Relaxed structures: Fm-3m HfN(100) on P-4m2 AlInP2(112) [zincblende (110)]

9 cells of HfN(100) on 2 of AlInP2(112), with [02-1] along [20-1]; the film is strained by +2.5% and −3.5% in the plane and +0.3% along its normal. The learned potential PET-MAD placed the film on the substrate, for up to three pairs of terminations. DFT then relaxed up to 6 Å on each side of the interface, with the rest of the substrate held and the rest of the film rigid, and the same atoms of each slab alone.

The interface (18 Al, 54 Hf, 18 In, 54 N and 36 P atoms), relaxed in r2SCAN+rVV10:
180
Lattice="5.6563 8.0216 0 -5.6563 8.0216 0 0 0 44.8" pbc="T T F"
P -1.476 5.844 7.167
P -1.476 13.866 7.167
P -1.676 10.062 7.329
P 3.98 10.062 7.329
In -0.392 7.989 7.846
In 5.264 7.989 7.846
Al -0.423 3.911 7.892
Al -0.423 11.933 7.892
In -2.831 5.938 9.342
In 2.826 5.938 9.342
P 1.394 3.85 9.368
Al -2.841 9.967 9.39
Al 2.815 9.967 9.39
P 1.394 11.872 9.368
P -4.234 8.043 9.56
P 1.422 8.043 9.56
P -1.431 9.877 11.343
P 4.225 9.877 11.343
In -0.025 3.963 11.486
P -1.457 6.053 11.513
P 4.2 6.053 11.513
Al -0.015 7.956 11.477
In -0.025 11.985 11.486
Al -0.015 15.978 11.477
P -4.242 7.875 13.367
P 1.414 7.875 13.367
P 1.414 4.045 13.547
Al -2.828 5.96 13.457
Al 2.828 5.96 13.457
In -2.828 9.971 13.457
In 2.828 9.971 13.457
P 1.414 12.067 13.547
P -1.414 5.881 15.373
P -1.414 13.903 15.373
Al 0 3.966 15.463
In 0 7.977 15.463
Al 0 11.988 15.463
In 0 15.998 15.463
P -1.414 2.051 15.553
P -1.414 10.073 15.553
P 1.414 3.887 17.378
P 1.414 11.908 17.378
In -2.828 5.983 17.468
In 2.828 5.983 17.468
Al -2.828 9.993 17.468
Al 2.828 9.993 17.468
P -4.242 8.079 17.558
P 1.414 8.079 17.558
Al -0.038 7.999 19.44
P -1.438 9.925 19.419
P 4.225 9.901 19.395
In 0.009 3.959 19.48
In -0.01 12.008 19.45
Al -0.007 16.02 19.456
P -1.404 6.06 19.581
P 4.239 6.08 19.583
P -4.191 7.929 21.308
P 1.38 7.875 21.325
Al -2.808 6.022 21.511
Al 2.811 5.986 21.498
In 2.803 9.971 21.497
P 1.452 12.113 21.502
P 1.395 4.092 21.588
In -2.799 10.048 21.58
Al 0.092 12.171 23.418
P -1.341 2.018 23.519
Al -0.044 4.033 23.499
P 4.096 5.894 23.481
In -5.466 7.888 23.452
In 0.192 7.97 23.52
P -1.697 5.811 23.645
P -1.332 10.073 23.714
Hf -3.239 4.946 25.851
Hf -1.336 2.256 26.074
Hf 3.713 5.838 26.088
Hf -0.706 6.681 26.052
Hf -2.541 9.414 26.072
Hf -0.064 11.163 26.092
Hf 1.206 4.03 26.23
Hf 1.784 8.454 26.214
N 0.896 1.822 26.331
N 1.527 6.229 26.326
N -2.894 7.176 26.324
Hf -5.059 7.625 26.301
N 4 8.049 26.334
N 2.128 10.708 26.277
N -2.286 11.665 26.325
N -1.077 4.458 26.367
N -0.4 8.935 26.41
N 0.249 13.454 26.357
N -1.33 2.254 28.437
N 1.172 4.044 28.434
N -3.228 4.936 28.442
N 3.704 5.829 28.441
N -0.696 6.702 28.411
N 1.805 8.498 28.412
N -2.59 9.392 28.412
N -0.064 11.174 28.409
Hf 0.88 1.827 28.549
Hf -1.039 4.483 28.519
Hf 1.504 6.253 28.543
Hf -2.88 7.147 28.536
N -5.093 7.607 28.482
Hf -0.402 8.94 28.539
Hf 2.127 10.743 28.513
Hf 0.247 13.386 28.53
Hf 4.005 8.056 28.552
Hf -2.26 11.621 28.55
Hf 1.182 4.04 30.743
Hf -5.096 7.612 30.749
Hf 1.811 8.494 30.736
N 0.866 1.815 30.837
Hf -1.342 2.257 30.754
N -1.02 4.488 30.823
Hf -3.212 4.93 30.775
Hf 3.699 5.822 30.755
N 1.494 6.268 30.836
Hf -0.705 6.721 30.755
N -2.901 7.153 30.828
N 4.016 8.05 30.834
N -0.381 8.943 30.835
Hf -2.577 9.392 30.751
N 2.122 10.734 30.819
Hf -0.079 11.172 30.75
N -2.272 11.62 30.835
N 0.251 13.399 30.827
Hf 0.87 1.813 33.049
N -1.33 2.259 33.049
N 1.184 4.041 33.049
Hf -1.015 4.487 33.049
N -3.215 4.933 33.049
N 3.698 5.824 33.049
Hf 1.498 6.27 33.049
N -0.701 6.715 33.049
Hf -2.901 7.161 33.049
N -5.101 7.607 33.049
Hf 4.012 8.052 33.049
N 1.813 8.498 33.049
Hf -0.387 8.944 33.049
N -2.587 9.389 33.049
Hf 2.127 10.726 33.049
N -0.073 11.172 33.049
Hf -2.272 11.617 33.049
Hf 0.242 13.4 33.049
N 0.872 1.813 35.323
Hf -1.328 2.258 35.301
Hf 1.186 4.041 35.301
N -1.014 4.487 35.323
Hf -3.214 4.932 35.301
Hf 3.7 5.823 35.301
N 1.5 6.269 35.323
Hf -0.7 6.715 35.301
N -2.899 7.16 35.323
Hf -5.099 7.606 35.301
N 4.014 8.052 35.323
Hf 1.814 8.497 35.301
N -0.385 8.943 35.323
Hf -2.585 9.389 35.301
N 2.129 10.726 35.323
Hf -0.071 11.171 35.301
N -2.271 11.617 35.323
N 0.243 13.399 35.323
Hf 0.874 1.814 37.465
Hf -1.011 4.487 37.465
Hf 1.503 6.27 37.465
Hf -2.897 7.161 37.465
Hf 4.017 8.053 37.465
Hf -0.383 8.944 37.465
Hf 2.131 10.726 37.465
Hf -2.268 11.618 37.465
Hf 0.246 13.4 37.465
N -1.325 2.258 37.663
N 1.189 4.041 37.663
N -3.211 4.932 37.663
N 3.703 5.823 37.663
N -0.697 6.715 37.663
N -5.096 7.606 37.663
N 1.817 8.497 37.663
N -2.582 9.389 37.663
N -0.068 11.171 37.663

The strained slab of Fm-3m HfN(100) alone (54 Hf and 54 N atoms), relaxed in r2SCAN+rVV10:
108
Lattice="5.6563 8.0216 0 -5.6563 8.0216 0 0 0 25.6" pbc="T T F"
N 0.878 1.822 7.092
N -1.008 4.496 7.092
N 1.506 6.278 7.092
N -2.893 7.17 7.092
N 4.02 8.061 7.092
N -0.379 8.952 7.092
N 2.135 10.735 7.092
N -2.265 11.626 7.092
N 0.249 13.409 7.092
Hf -1.322 2.267 7.256
Hf 1.192 4.05 7.256
Hf -3.207 4.941 7.256
Hf 3.706 5.833 7.256
Hf -0.693 6.724 7.256
Hf -5.093 7.615 7.256
Hf 1.821 8.507 7.256
Hf -2.579 9.398 7.256
Hf -0.065 11.18 7.256
N -1.322 2.267 9.349
N 1.192 4.05 9.349
N -3.207 4.941 9.349
N 3.706 5.833 9.349
N -0.693 6.724 9.349
N -5.093 7.615 9.349
N 1.821 8.507 9.349
N -2.579 9.398 9.349
N -0.065 11.18 9.349
Hf 0.878 1.822 9.466
Hf -1.008 4.496 9.466
Hf 1.506 6.278 9.466
Hf -2.893 7.17 9.466
Hf 4.02 8.061 9.466
Hf -0.379 8.952 9.466
Hf 2.135 10.735 9.466
Hf -2.265 11.626 9.466
Hf 0.249 13.409 9.466
Hf -1.322 2.267 11.621
Hf 1.192 4.05 11.621
Hf -3.207 4.941 11.621
Hf 3.706 5.833 11.621
Hf -0.693 6.724 11.621
Hf -5.093 7.615 11.621
Hf 1.821 8.507 11.621
Hf -2.579 9.398 11.621
Hf -0.065 11.18 11.621
N 0.878 1.822 11.733
N -1.008 4.496 11.733
N 1.506 6.278 11.733
N -2.893 7.17 11.733
N 4.02 8.061 11.733
N -0.379 8.952 11.733
N 2.135 10.735 11.733
N -2.264 11.626 11.733
N 0.249 13.409 11.733
Hf 0.878 1.822 13.925
N -1.322 2.268 13.925
N 1.192 4.05 13.925
Hf -1.008 4.496 13.925
N -3.207 4.941 13.925
N 3.706 5.833 13.925
Hf 1.506 6.278 13.925
N -0.693 6.724 13.925
Hf -2.893 7.17 13.925
N -5.093 7.615 13.925
Hf 4.02 8.061 13.925
N 1.821 8.507 13.925
Hf -0.379 8.952 13.925
N -2.579 9.398 13.925
Hf 2.135 10.735 13.925
N -0.065 11.181 13.925
Hf -2.264 11.626 13.925
Hf 0.25 13.409 13.925
N 0.88 1.821 16.198
Hf -1.321 2.267 16.176
Hf 1.194 4.05 16.176
N -1.006 4.495 16.198
Hf -3.206 4.941 16.176
Hf 3.707 5.832 16.176
N 1.508 6.278 16.198
Hf -0.692 6.723 16.176
N -2.891 7.169 16.198
Hf -5.091 7.615 16.176
N 4.022 8.06 16.198
Hf 1.822 8.506 16.176
N -0.377 8.952 16.198
Hf -2.577 9.397 16.176
N 2.137 10.734 16.198
Hf -0.063 11.18 16.176
N -2.263 11.626 16.198
N 0.251 13.408 16.198
Hf 0.882 1.822 18.34
Hf -1.003 4.496 18.34
Hf 1.511 6.279 18.34
Hf -2.889 7.17 18.34
Hf 4.024 8.061 18.34
Hf -0.375 8.953 18.34
Hf 2.139 10.735 18.34
Hf -2.26 11.627 18.34
Hf 0.254 13.409 18.34
N -1.317 2.267 18.539
N 1.197 4.049 18.539
N -3.203 4.941 18.539
N 3.711 5.832 18.539
N -0.689 6.723 18.539
N -5.088 7.615 18.539
N 1.825 8.506 18.539
N -2.574 9.397 18.539
N -0.06 11.18 18.539
